Relaxed surfaces of SnSb3S3Br5 (P1)

Miller indices refer to the conventional cell with roughly a = 8.3 Å, b = 4.0 Å, c = 9.9 Å, alpha = 90.0°, beta = 89.5°, gamma = 90.0°. A slab's termination, or an adsorbate's site, needn't be the most stable one. Unless it was free, the lattice is the bulk crystal's, which may come from another functional.

A (001) slab (10 Br, 6 S, 6 Sb and 2 Sn atoms), relaxed in r2SCAN+rVV10 with the first 15 atoms held:
24
Lattice="4.0145 0 0 -0.0111 8.4436 0 0 0 35.5733" pbc="T T F"
Br 1.952 0.095 11.983
Br 1.947 4.31 13.381
Sn 3.935 7.157 13.692
Br 3.958 1.464 14.722
S 1.939 7.023 15.708
Sb 1.952 0.736 16.673
Br 3.956 4.114 17.048
Br 3.948 8.372 18.525
Sb 1.923 5.2 18.824
S 1.939 2.868 19.69
S 3.947 5.544 20.59
Sb 3.923 3.208 21.417
Br 1.959 0.11 21.891
Br 1.955 4.326 23.29
Sn 3.942 7.173 23.6
Br 3.933 4.171 7.104
Sb 1.836 5.131 8.909
S 1.893 2.816 9.761
S 3.906 5.518 10.682
Sb 3.818 3.19 11.508
Br 3.966 1.453 24.793
S 1.946 6.868 25.596
Sb 1.958 0.494 26.7
Br 3.957 8.112 28.494

A (001) slab (20 Br, 12 S, 12 Sb and 4 Sn atoms), relaxed in r2SCAN+rVV10 with the first 28 atoms held:
48
Lattice="8.029 0 0 -0.0111 8.4436 0 0 0 34.0965" pbc="T T F"
Br 3.948 8.372 11.973
Br 7.963 8.372 11.973
Sb 1.923 5.2 12.272
Sb 5.938 5.2 12.272
S 1.939 2.868 13.138
S 5.953 2.868 13.138
S 3.947 5.544 14.038
S 7.961 5.544 14.038
Sb 3.923 3.208 14.865
Sb 7.937 3.208 14.865
Br 1.959 0.11 15.339
Br 5.974 0.11 15.339
Br 1.955 4.326 16.738
Br 5.969 4.326 16.738
Sn 3.942 7.173 17.048
Sn 7.957 7.173 17.048
Br 3.966 1.48 18.078
Br 7.98 1.48 18.078
S 1.946 7.038 19.064
S 5.961 7.038 19.064
Sb 1.959 0.751 20.03
Sb 5.974 0.751 20.03
Br 3.963 4.129 20.405
Br 7.978 4.129 20.405
Br 3.956 8.388 21.881
Br 7.97 8.388 21.881
Sb 1.931 5.216 22.18
Sb 5.945 5.216 22.18
Sn 7.96 6.777 7.827
Br 8.008 1.21 7.931
Br 3.943 1.36 8.104
S 2.011 6.903 9.276
S 5.913 6.909 9.328
Sb 2.074 0.739 9.907
Sb 6.012 0.641 10.241
Br 7.982 4.028 10.451
Br 3.955 4.053 10.548
S 1.991 2.895 23.027
S 5.934 2.891 23.02
S 7.976 5.554 23.944
S 3.96 5.524 24.008
Sb 4.021 3.101 24.783
Sb 0.006 3.237 24.812
Br 2.028 0.16 25.201
Br 5.874 0.196 25.223
Sn 3.942 7.125 26.24
Br 1.908 4.194 26.639
Br 5.978 4.186 26.63

A (100) slab (10 Br, 6 S, 6 Sb and 2 Sn atoms), relaxed in r2SCAN+rVV10 with the first 10 atoms held:
24
Lattice="4.0145 0 0 -0.0075 9.9082 0 0 0 29.6809" pbc="T T F"
Sb 3.915 3.485 11.76
Br 3.948 7.853 12.672
Br 1.947 1.611 12.874
Sb 1.916 6.076 13.756
S 3.939 4.309 14.097
S 1.931 9.189 15.584
Sn 3.935 1.296 15.721
Br 3.941 6.369 16.928
Br 1.941 3.003 17.105
Sb 1.933 8.219 17.739
S 1.945 9.17 7.119
Sn 3.957 1.214 7.419
Br 3.952 6.329 8.391
Br 1.953 2.967 8.693
Sb 1.948 8.08 9.232
Br 3.96 0.205 10.011
S 1.931 5.215 11.416
Br 3.947 0.264 18.452
S 1.862 5.23 19.873
Sb 3.704 3.426 20.267
Br 3.938 7.933 21.187
Br 1.92 1.64 21.307
Sb 1.721 6.055 22.163
S 3.865 4.307 22.586

A (10-1) slab (10 Br, 6 S, 6 Sb and 2 Sn atoms), relaxed in r2SCAN+rVV10 with the first 10 atoms held:
24
Lattice="4.0145 0 0 0.0036 13.0282 0 0 0 25.0763" pbc="T T F"
S 3.943 12.722 10.07
Br 3.951 6.806 10.777
Sb 1.916 1.261 10.955
Br 3.948 3.316 11.282
Br 1.944 9.778 11.515
Br 3.944 12.456 13.562
Br 1.94 5.978 13.812
Sb 3.908 8.127 14.178
S 1.931 2.447 14.365
S 1.924 9.662 15.041
Br 3.949 4.947 7.095
Br 1.946 11.512 7.312
Sb 3.921 0.566 7.791
S 1.944 7.959 7.915
S 1.932 2.126 8.618
Sb 1.947 5.808 8.883
Sn 3.947 9.317 9.375
Sb 1.929 0.361 15.406
Sn 3.941 3.939 15.84
S 3.933 7.215 16.479
Br 3.937 1.35 17.269
Sb 1.905 8.769 17.339
Br 1.932 4.411 17.849
Br 3.948 10.803 17.775

A (101) slab (10 Br, 6 S, 6 Sb and 2 Sn atoms), relaxed in r2SCAN+rVV10 with the first 10 atoms held:
24
Lattice="4.0145 0 0 -0.0185 13.0078 0 0 0 24.9169" pbc="T T F"
Br 3.951 8.696 10.046
S 3.95 1.4 10.524
Sb 1.944 6.738 10.756
Br 3.952 4.805 11.34
Br 1.94 11.562 11.345
Br 3.948 8.641 13.572
Sn 3.946 0.162 13.715
Br 1.952 2.359 13.66
S 1.932 5.822 14.334
S 1.931 11.547 14.919
Br 3.953 3.175 7.129
Br 1.948 9.87 7.246
Sn 3.942 7.733 7.375
S 1.948 0.34 7.871
S 1.945 6.099 8.473
Sb 1.944 2.513 9.071
Sb 3.929 12.289 9.279
Sb 1.885 7.947 15.563
Sb 3.855 4.712 15.774
Br 3.961 1.154 16.573
S 3.93 6.872 16.983
Sb 1.935 12.193 17.172
Br 1.956 4.051 17.734
Br 3.943 10.274 17.822

A (20-1) slab (20 Br, 12 S, 12 Sb and 4 Sn atoms), relaxed in r2SCAN+rVV10 with the first 19 atoms held:
48
Lattice="4.0145 0 0 -0.0038 21.5527 0 0 0 30.7872" pbc="T T F"
Sn 3.931 19.94 11.938
Sb 1.937 16.404 12.625
Sb 3.908 11.07 13.033
Br 1.94 8.909 13.324
S 1.924 12.792 13.399
Br 1.937 20.969 13.88
Br 3.943 17.911 14.062
S 1.931 5.703 14.903
Br 3.941 2.582 15.036
S 3.932 10.912 15.506
Br 3.941 14.731 15.583
Sn 3.927 7.504 15.82
Sb 1.908 12.671 15.884
Sb 1.933 3.967 16.506
Sb 3.901 20.186 16.915
Br 1.932 18.025 17.205
S 1.92 0.355 17.28
Br 1.933 8.532 17.762
Br 3.94 5.475 17.943
Br 3.95 5.953 7.127
S 1.943 9.088 7.062
Sn 3.94 10.792 8.123
Sb 1.945 7.283 8.584
Sb 4.006 2.047 9.241
Br 1.925 21.477 9.364
S 1.956 3.791 9.571
Br 1.941 11.857 9.956
Br 3.948 8.809 10.104
S 1.933 18.189 11.041
Br 3.943 15.087 11.154
S 3.961 1.877 11.675
Br 3.935 5.715 11.741
Sb 2.021 3.673 12.065
S 1.917 14.765 18.793
Br 3.92 11.657 18.948
S 3.927 20.012 19.383
Br 3.948 2.282 19.539
Sb 1.891 0.199 19.741
Sn 3.928 16.618 19.754
Sb 1.912 13.083 20.42
Sb 3.704 7.621 20.859
Br 1.918 5.554 21.089
S 1.855 9.422 21.204
Br 1.918 17.71 21.51
Br 3.923 14.616 21.889
S 3.862 7.493 23.329
Br 3.933 11.374 23.461
Sb 1.711 9.27 23.633

A (102) slab (15 Br, 9 S, 9 Sb and 3 Sn atoms), relaxed in r2SCAN+rVV10 with the first 17 atoms held:
36
Lattice="4.0145 0 0 3.9849 19.5658 0 0 0 30.5376" pbc="T T F"
Br 3.94 13.687 12.344
Br 5.943 16.82 12.629
S 1.932 5.101 13.063
Sb 1.916 7.551 13.497
Br 1.952 1.609 13.564
Sb 5.948 12.071 13.658
Sn 3.916 19.118 14.339
Sb 3.915 4.521 14.725
Br 3.941 10.437 14.846
S 3.939 6.954 15.194
Br 3.937 14.794 15.692
S 5.935 17.982 16.009
Br 3.958 1.402 16.62
Br 1.947 4.536 16.905
S 5.935 12.382 17.339
Sb 5.919 14.832 17.773
Sb 5.937 19.352 17.934
Br 3.977 0.483 7.249
S 5.959 17.485 8.774
Sb 1.974 0.335 9.281
Br 5.943 13.966 9.338
Sn 3.934 11.939 10.137
Sb 3.987 16.88 10.449
S 3.951 19.285 10.985
Br 3.948 7.54 11.43
S 5.946 10.743 11.689
Br 1.947 8.912 17.902
Sn 3.943 6.868 18.634
Sb 3.852 11.81 19.068
Br 3.929 17.781 19.18
S 3.923 14.268 19.468
S 1.945 5.541 20.173
Br 3.956 8.543 21.067
Br 5.958 11.822 21.125
Sb 1.943 6.728 22.194
Br 3.955 5.085 23.299

A (10-2) slab (15 Br, 9 S, 9 Sb and 3 Sn atoms), relaxed in r2SCAN+rVV10 with the first 17 atoms held:
36
Lattice="4.0145 0 0 -3.9998 19.5929 0 0 0 30.4805" pbc="T T F"
S -0.071 9.722 12.469
Br 1.944 6.468 12.868
S -2.068 18.2 13.158
Sb -2.067 15.851 13.416
Br 1.94 2.124 13.793
Sb -2.095 10.913 13.818
Sb -0.106 4.035 14.844
Br -0.063 12.748 14.801
Sn -0.072 19.104 14.965
Br -0.06 16.21 15.467
Br -0.07 8.327 15.68
S 1.924 5.202 16.161
S -0.083 2.438 16.739
Br -2.067 18.777 17.138
S -2.079 10.916 17.428
Sb 1.937 8.567 17.686
Sb 1.908 3.628 18.088
Br -0.067 3.492 6.965
S 1.942 6.035 8.83
Sb 1.939 3.693 8.924
Br 1.946 9.469 9.477
Sb -0.083 11.301 10.607
Sn -0.077 6.765 10.709
Br -0.068 3.843 11.062
Br -0.061 15.621 11.428
S -2.078 12.495 11.892
Br -2.093 14.501 18.055
Br -0.074 5.4 19.134
Sb -0.3 16.406 19.11
Sn -0.09 11.881 19.296
Br -0.074 8.905 19.758
S -2.175 17.617 20.438
S -0.162 14.811 20.991
Br -2.09 11.608 21.324
Sb -2.295 16.04 22.328
Br -0.109 17.783 23.42

A (201) slab (20 Br, 12 S, 12 Sb and 4 Sn atoms), relaxed in r2SCAN+rVV10 with the first 19 atoms held:
48
Lattice="4.0145 0 0 -0.026 21.528 0 0 0 30.5695" pbc="T T F"
Sb 3.908 13.575 12.015
Sn 3.946 0.701 12.631
Sb 1.908 16.74 12.834
Br 1.952 2.814 13.234
S 1.924 20.321 13.295
Br 1.94 12.287 13.775
S 3.932 15.249 13.842
S 1.932 5.917 14.912
Br 3.948 8.835 15.027
Br 3.958 0.827 15.565
Br 3.933 18.254 15.638
Sb 1.926 20.274 15.657
Sb 3.915 4.46 15.901
Sn 3.927 13.114 16.517
Sb 1.916 7.626 16.72
Br 1.933 15.227 17.12
S 1.931 11.206 17.181
Br 1.947 3.173 17.661
S 3.939 6.134 17.728
S 1.997 2.571 7.063
Br 3.963 5.535 7.177
Sb 0.091 1.146 8.159
Sb 2.093 4.32 8.822
Sn 3.95 9.695 8.891
Br 1.948 11.778 9.347
S 1.948 7.808 9.509
Br 1.922 21.314 9.798
S 4.002 2.825 9.921
S 1.923 15.018 11.016
Br 3.938 17.937 11.159
Br 3.954 9.87 11.701
Br 3.954 5.766 11.804
Sb 1.96 7.752 11.885
S 1.891 18.431 18.79
Br 3.93 21.386 18.888
Sb 1.935 11.146 19.529
Br 3.942 13.209 19.541
Br 3.943 9.122 19.553
Sb 3.813 16.952 19.842
Sn 3.956 4.116 20.433
Sb 1.837 20.119 20.582
Br 1.944 6.125 20.902
S 1.945 2.167 21.146
Br 1.923 15.713 21.498
S 3.896 18.662 21.629
Sb 1.943 2.181 23.472
Br 3.952 4.293 23.457
Br 3.953 0.147 23.573
